Relaxed structures from a DFT study of a free-standing (111) film of 5 cation layers cut from cubic P-43m HfO2; with 2 H2O taken up on each face per 44 Å² cell

They can include metastable forms, forms that only their symmetry keeps from distorting, and reference structures, such as a clean host or a free molecule. Many lattices were held, and may come from another functional. Learned potentials proposed many of the starting structures, and made any amorphous part.

A film (8 H, 20 Hf and 44 O atoms), relaxed in r2SCAN+rVV10:
72
Lattice="7.1603 0 0 3.5802 6.201 0 0 0 31.1" pbc="T T F"
H 7.527 2.467 7.047
H 3.686 2.98 6.997
O 3.625 2.065 7.28
O 7.297 1.734 7.62
H 5.562 0.597 7.717
H 1.561 0.617 7.803
O 2.109 0.269 8.535
O 5.299 0.432 8.635
O 3.534 4.125 8.986
Hf 3.544 1.82 9.25
O 7.119 4.043 9.159
Hf 7.074 1.934 9.623
Hf 5.292 4.839 9.746
Hf 8.906 4.829 9.751
O 1.818 2.586 10.118
O 5.239 2.642 10.184
O 0.071 0.037 10.483
O 3.673 0.074 10.545
O 9.036 4.755 11.733
O 5.388 4.799 11.753
O 7.134 2.177 11.974
O 3.554 2.119 12.238
Hf 3.572 6.088 12.556
Hf 7.139 6.163 12.574
Hf 1.756 2.932 12.715
Hf 5.338 2.945 12.704
O 1.733 0.725 13.224
O 5.4 0.707 13.206
O 7.201 4.274 13.509
O 3.623 4.296 13.557
O 5.405 2.844 14.727
O 1.805 2.855 14.737
O 3.573 0.195 15.008
O 7.153 0.163 15.069
Hf 7.159 4.141 15.551
Hf 3.575 4.176 15.605
Hf 1.771 0.993 15.658
Hf 5.372 0.992 15.656
O 5.392 4.969 16.209
O 8.924 4.97 16.217
O 3.597 2.277 16.479
O 7.181 2.313 16.492
O 1.705 0.878 17.704
O 5.481 0.88 17.698
O 7.157 4.341 18.008
O 3.583 4.45 17.962
Hf 3.58 2.192 18.491
Hf 7.161 2.17 18.559
Hf 5.408 5.213 18.628
Hf 8.911 5.212 18.63
O 1.833 3.017 19.135
O 5.329 3.008 19.148
O 3.596 0.319 19.286
O 7.164 0.255 19.554
O 5.695 5.063 20.696
O 8.632 5.054 20.705
O 3.569 2.276 20.846
O 7.167 2.61 20.918
Hf 3.583 0.266 21.382
Hf 7.167 0.19 21.534
Hf 1.877 3.187 21.541
Hf 5.279 3.192 21.528
O 1.747 1.056 22.083
O 5.421 1.058 22.073
O 3.593 4.464 22.083
O 7.145 5.596 23.354
O 5.715 3.515 23.469
O 8.595 3.518 23.503
H 6.379 4.951 23.518
H 7.899 4.955 23.538
H 6.455 3.029 23.855
H 2.186 3.497 24.103

A film (8 H, 20 Hf and 44 O atoms), relaxed in r2SCAN+rVV10:
72
Lattice="7.1603 0 0 3.5802 6.201 0 0 0 31.6" pbc="T T F"
H 8.261 5.057 7.013
H 3.847 1.622 7.159
O 8.986 5.62 7.294
H 4.248 4.588 7.715
O 4.121 2.315 7.765
H 5.787 1.748 7.996
O 4.181 4.894 8.627
O 6.428 1.413 8.662
O 7.226 4.569 9.008
Hf 9.268 5.646 9.268
O 1.942 1.353 9.394
Hf 3.73 2.446 9.732
Hf 7.552 2.726 9.793
Hf 5.694 5.609 9.906
O 2.229 3.76 10.035
O 4.224 0.511 10.347
O 5.462 3.334 10.48
O 3.686 6.105 10.766
O 7.599 2.678 11.763
O 5.996 5.421 11.917
O 3.503 2.393 12.028
Hf 5.598 3.391 12.565
O 8.913 5.258 12.583
Hf 3.838 0.474 12.75
Hf 7.207 0.099 12.757
O 5.703 1.45 13.044
Hf 1.921 3.325 13.043
O 1.684 1.146 13.543
O 4.044 4.403 13.526
O 7.089 3.827 13.944
O 3.852 0.526 14.755
O 6.934 0.133 15.125
O 2.225 3.162 15.064
Hf 1.866 1.107 15.624
O 5.167 2.973 15.687
Hf 3.683 4.417 15.843
Hf 7.056 3.978 15.942
Hf 5.316 1.029 16.121
O 5.569 5.373 16.12
O 8.656 5.103 16.634
O 7.479 2.093 16.668
O 3.337 1.502 17.049
O 3.686 4.47 17.847
O 5.642 0.879 18.161
O 6.771 4.054 18.218
Hf 8.858 5.036 18.722
O 1.417 0.684 18.864
Hf 7.092 2.123 18.948
Hf 3.303 1.69 19.042
O 1.818 3.094 19.2
Hf 5.163 4.929 19.233
O 4.89 2.814 19.723
O 7.333 6.019 19.792
O 3.174 5.402 20.147
O 7.061 2.229 20.956
O 5.552 4.729 21.239
O 3.049 1.82 21.363
Hf 5.059 2.749 21.843
O 8.378 4.582 22.076
Hf 10.32 5.611 22.098
Hf 6.878 6.058 22.089
O 5.228 0.794 22.389
Hf 8.492 2.586 22.362
O 1.163 0.533 22.665
O 3.651 3.824 22.904
O 6.565 2.987 23.362
H 6.51 3.73 23.978
O 6.805 6.018 24.137
H 2.966 2.87 24.314
O 2.162 2.316 24.421
H 2.466 1.367 24.502
H 7.653 5.956 24.587

A film (8 H, 20 Hf and 44 O atoms), relaxed in r2SCAN+rVV10:
72
Lattice="7.1603 0 0 3.5802 6.201 0 0 0 31.4" pbc="T T F"
H 8.272 4.666 7.004
H 3.033 2.57 7.159
O 9.103 5.062 7.275
H 5.76 1.307 7.675
O 3.809 2.457 7.714
H 4.155 4.139 7.94
O 4.225 4.919 8.544
O 5.935 1.185 8.617
O 7.385 3.949 8.923
O 1.967 0.978 9.322
Hf 9.318 5.175 9.26
Hf 3.841 1.924 9.669
Hf 5.9 5.111 9.705
Hf 7.493 2.084 9.801
O 7.713 6.142 10.169
O 2.478 3.395 10.268
O 5.42 3.077 10.381
O 6.905 0.199 10.696
O 7.543 2.698 11.702
O 5.656 5.261 11.685
O 3.753 1.84 11.926
Hf 5.597 3.079 12.501
O 8.941 5.064 12.511
Hf 2.17 3.009 12.628
Hf 3.673 6.025 12.685
Hf 7.254 6.115 12.768
O 1.714 0.966 13.331
O 3.936 4.028 13.252
O 5.995 1.325 13.395
O 6.685 4.318 13.77
O 3.819 0.628 14.647
O 1.874 3.125 14.65
O 3.65 5.929 14.942
Hf 1.877 0.965 15.479
O 5.212 2.957 15.523
Hf 5.606 0.883 15.629
Hf 7.122 3.885 15.734
Hf 3.485 3.975 15.725
O 7.372 1.894 16.279
O 8.734 5.053 16.304
O 5.912 5.449 16.419
O 2.947 2.204 16.766
O 3.669 4.724 17.604
O 5.319 1.001 17.654
O 7.108 3.818 17.928
O 1.482 0.846 18.549
Hf 8.891 5.042 18.472
Hf 5.46 4.981 18.574
Hf 3.393 1.771 18.743
Hf 6.931 1.886 18.732
O 5.015 2.949 19.248
O 7.22 5.982 19.255
O 2.192 3.329 19.422
O 6.398 0.087 19.737
O 7.088 2.65 20.616
O 5.165 5.034 20.611
O 3.482 1.71 20.985
Hf 5.15 2.994 21.423
O 8.47 4.993 21.534
Hf 10.438 5.888 21.632
Hf 1.749 2.892 21.673
Hf 6.69 5.962 21.752
O 1.301 0.853 22.115
O 3.498 3.956 22.21
O 5.776 1.28 22.525
O 6.104 4.225 22.823
H 5.023 0.978 23.146
H 6.882 3.805 23.315
O 3.658 0.503 23.573
O 8.261 3.13 23.582
H 8.14 2.287 24.029
H 3.501 0.04 24.396

A film (8 H, 20 Hf and 44 O atoms), relaxed in r2SCAN+rVV10:
72
Lattice="7.1603 0 0 3.5802 6.201 0 0 0 31.2" pbc="T T F"
H 8.276 4.668 7.017
H 3.041 2.562 7.17
O 9.106 5.066 7.291
H 5.765 1.309 7.692
O 3.817 2.455 7.726
H 4.16 4.139 7.952
O 5.941 1.187 8.634
O 4.23 4.919 8.556
O 7.389 3.951 8.94
O 1.972 0.979 9.334
Hf 9.323 5.177 9.275
Hf 3.847 1.926 9.683
Hf 5.904 5.112 9.719
Hf 7.5 2.085 9.816
O 7.719 6.144 10.183
O 2.482 3.395 10.281
O 5.424 3.078 10.398
O 6.912 0.198 10.709
O 7.549 2.699 11.717
O 5.663 5.263 11.7
O 3.759 1.841 11.942
Hf 5.602 3.081 12.517
O 8.947 5.065 12.526
Hf 2.175 3.011 12.643
Hf 3.679 6.026 12.7
Hf 7.259 6.117 12.783
O 1.72 0.967 13.345
O 3.941 4.029 13.266
O 6 1.326 13.41
O 6.691 4.32 13.786
O 3.824 0.631 14.662
O 1.881 3.126 14.665
O 3.658 5.93 14.957
Hf 1.883 0.967 15.493
O 5.217 2.958 15.536
Hf 5.612 0.884 15.642
Hf 7.126 3.887 15.749
Hf 3.491 3.976 15.741
O 7.378 1.895 16.294
O 8.74 5.055 16.315
O 5.92 5.453 16.437
O 2.947 2.209 16.785
O 3.677 4.729 17.618
O 5.325 1.005 17.666
O 7.113 3.817 17.944
Hf 8.896 5.044 18.48
O 1.485 0.851 18.569
Hf 5.468 4.986 18.596
Hf 6.932 1.886 18.743
Hf 3.391 1.774 18.764
O 5.018 2.953 19.26
O 7.228 5.983 19.257
O 2.198 3.345 19.453
O 6.399 0.087 19.753
O 7.091 2.64 20.633
O 5.176 5.038 20.639
O 3.472 1.707 20.991
Hf 5.14 2.987 21.423
O 8.474 5.015 21.587
Hf 10.441 5.897 21.646
Hf 1.74 2.881 21.704
Hf 6.695 5.958 21.809
O 1.303 0.853 22.146
O 3.5 3.96 22.229
O 5.766 1.287 22.534
O 6.125 4.17 22.834
H 5.025 1.028 23.171
H 6.843 3.756 23.378
O 3.643 0.474 23.626
O 8.413 3.074 23.658
H 8.789 3.824 24.127
H 3.013 0.941 24.183

A film (8 H, 20 Hf and 44 O atoms), relaxed in r2SCAN+rVV10:
72
Lattice="7.1603 0 0 3.5802 6.201 0 0 0 31.2" pbc="T T F"
H 8.289 2.046 7.022
H 4.316 2.285 7.072
O 3.855 1.586 7.544
O 7.568 2.358 7.578
H 5.231 0.57 7.824
H 7.358 3.831 8.03
O 5.948 0.156 8.369
O 7.21 4.604 8.666
O 3.496 3.976 8.969
O 1.906 0.522 9.057
Hf 7.211 1.542 9.395
Hf 3.443 1.914 9.496
O 5.504 2.612 9.613
Hf 5.284 4.755 9.552
Hf 8.995 4.911 9.778
O 8.721 2.828 10.21
O 4.141 0.227 10.567
O 3.594 5.965 10.562
O 5.855 4.551 11.445
O 3.615 2.544 11.745
O 6.965 2.014 11.938
O 9.027 4.788 11.941
Hf 1.658 2.789 12.434
Hf 7.145 5.911 12.457
O 1.812 0.677 12.629
Hf 10.562 6.194 12.603
Hf 5.318 2.991 12.716
O 5.147 0.835 13.253
O 7.187 4.076 13.531
O 4.077 4.515 13.581
O 2.26 2.621 14.413
O 7.16 0.62 14.759
O 3.35 0.099 14.9
O 5.406 2.86 14.882
Hf 5.201 0.878 15.447
Hf 3.516 3.974 15.456
Hf 6.938 4.267 15.554
Hf 1.714 1.079 15.703
O 8.933 4.962 15.656
O 5.125 5.099 16.238
O 3.586 2.153 16.532
O 7.614 2.593 16.535
O 5.797 0.716 17.409
O 7.127 4.828 17.783
O 1.796 0.938 17.852
O 3.336 4.391 17.927
Hf 7.066 2.106 18.413
Hf 5.197 5.163 18.493
Hf 3.337 2.354 18.553
O 5.312 3.044 18.666
Hf 8.845 5.356 18.679
O 8.692 3.142 19.255
O 7.124 0.296 19.496
O 3.965 0.652 19.479
O 5.698 5.048 20.483
O 8.93 5.201 20.8
O 3.517 2.817 20.91
O 6.858 2.519 21.011
Hf 3.454 0.298 21.378
Hf 6.872 0.433 21.476
Hf 8.722 3.258 21.513
O 1.68 1.161 21.857
Hf 5.219 3.426 21.919
O 5.123 1.139 22.256
O 7.035 4.7 22.564
O 3.966 5.09 22.638
H 3.325 4.639 23.241
O 2.042 3.496 23.468
H 7.226 4.611 23.507
O 5.222 3.183 23.905
H 2.535 2.885 24.02
H 5.299 2.265 24.178

A film (8 H, 20 Hf and 44 O atoms), relaxed in r2SCAN+rVV10:
72
Lattice="7.1603 0 0 3.5802 6.201 0 0 0 31.7" pbc="T T F"
H 6.956 2.74 7.009
H 4.158 2.075 7.166
O 6.82 1.832 7.293
H 1.779 0.249 7.718
O 3.68 1.498 7.768
H 5.005 0.332 7.994
O 1.479 0.157 8.629
O 9.196 6.148 8.66
O 6.861 3.883 9.008
Hf 6.948 1.575 9.266
O 3.423 3.865 9.397
Hf 3.37 1.768 9.734
Hf 8.619 4.521 9.795
Hf 5.193 4.687 9.907
O 1.482 2.412 10.036
O 5.294 2.31 10.344
O 7.048 6.026 10.483
O 3.756 6.178 10.763
O 8.682 4.504 11.765
O 5.499 4.524 11.918
O 3.306 1.993 12.032
O 7.105 2.072 12.573
Hf 7.066 5.88 12.568
Hf 5.136 2.662 12.754
Hf 3.563 6.132 12.753
Hf 1.701 2.894 13.043
O 5.221 0.556 13.054
O 1.831 0.521 13.526
O 3.467 4.192 13.547
O 7.418 4.364 13.94
O 5.104 2.627 14.758
O 6.989 0.155 15.129
O 1.972 2.722 15.068
Hf 3.593 4.062 15.621
O 3.625 0.249 15.666
Hf 1.648 0.826 15.854
Hf 7.29 4.314 15.942
Hf 5.385 1.085 16.116
O 5.331 4.908 16.165
O 7.099 2.37 16.654
O 9.125 4.913 16.655
O 3.939 2.556 17.008
O 1.603 0.805 17.865
O 5.633 0.903 18.16
O 7.113 4.532 18.223
Hf 7.258 2.23 18.73
O 3.696 4.625 18.826
Hf 3.79 2.484 18.99
Hf 8.896 5.233 19.019
Hf 5.495 5.434 19.211
O 1.832 3.082 19.319
O 3.611 0.545 19.695
O 5.619 3.115 19.693
O 7.543 0.687 20.1
O 8.706 5.175 21.053
O 5.841 5.273 21.229
O 3.668 2.586 21.278
Hf 3.735 0.499 21.805
O 7.34 2.899 21.885
Hf 7.404 0.591 22.051
Hf 5.398 3.439 22.082
Hf 2.064 3.492 22.222
O 5.517 1.258 22.482
O 3.71 4.834 22.569
O 2.022 1.32 22.661
O 7.307 5.693 23.738
H 6.512 5.133 23.979
H 8.062 5.094 24.047
O 5.609 3.726 24.075
O 8.942 3.814 24.2
H 6.239 3.169 24.544
H 2.589 4 24.691

A film (8 H, 20 Hf and 44 O atoms), relaxed in r2SCAN+rVV10:
72
Lattice="7.1603 0 0 3.5802 6.201 0 0 0 31.8" pbc="T T F"
H 2.969 2.387 6.979
H 5.76 5.268 7.369
O 3.627 2.047 7.59
O 5.001 5.459 7.925
H 1.193 0.972 8.132
H 3.303 4.666 8.085
O 1.198 1.717 8.773
O 2.942 4.397 8.947
O 5.278 1.004 9.359
O 6.943 4.125 9.42
Hf 3.274 2.143 9.531
Hf 5.117 5.14 9.942
Hf 8.502 5.297 10.02
Hf 6.792 2.165 10.063
O 3.052 0.253 10.323
O 4.803 3.216 10.54
O 0.074 0.102 10.842
O 8.948 3.109 10.785
O 8.547 5.417 11.991
O 6.802 2.385 12.082
O 5.425 5.064 12.35
O 3.467 1.937 12.454
Hf 8.792 3.069 12.806
Hf 5.047 3.078 12.946
Hf 10.585 6.177 12.901
Hf 3.384 0.011 13.101
O 3.234 4.225 13.411
O 1.373 1.153 13.602
O 5.436 0.967 13.776
O 7.445 4.22 13.962
O 5.144 3.218 14.973
O 3.348 0.39 15.089
O 3.579 5.979 15.284
O 1.958 2.946 15.586
Hf 5.285 0.975 15.839
Hf 1.571 0.924 15.961
Hf 7.175 3.972 15.962
Hf 3.582 4.057 16.08
O 6.937 2.009 16.483
O 5.576 5.044 16.718
O 8.602 5.318 16.665
O 4.092 2.163 17.057
O 1.741 1.049 17.986
O 3.506 4.62 18.029
O 7.259 3.839 18.262
O 5.691 0.841 18.733
Hf 5.438 5.05 18.818
Hf 8.866 4.991 18.922
Hf 3.766 1.814 19.045
Hf 7.344 1.937 19.101
O 7.104 6.044 19.51
O 2.152 2.945 19.638
O 5.082 3.261 19.736
O 0.724 0.084 20.074
O 7.255 2.619 21.015
O 9.116 5.057 20.965
O 3.709 1.717 21.356
Hf 2.033 3.002 21.781
O 5.882 5.004 21.836
Hf 5.429 2.9 22.026
Hf 3.9 5.921 21.975
Hf 7.643 5.982 22.164
O 5.874 0.858 22.507
O 3.685 3.99 22.533
O 1.421 1.281 22.891
O 8.241 4.222 23.2
H 2.142 0.979 23.54
H 7.462 3.805 23.687
O 6.052 3.153 23.94
O 3.507 0.467 23.994
H 6.152 2.314 24.399
H 3.674 0.015 24.821
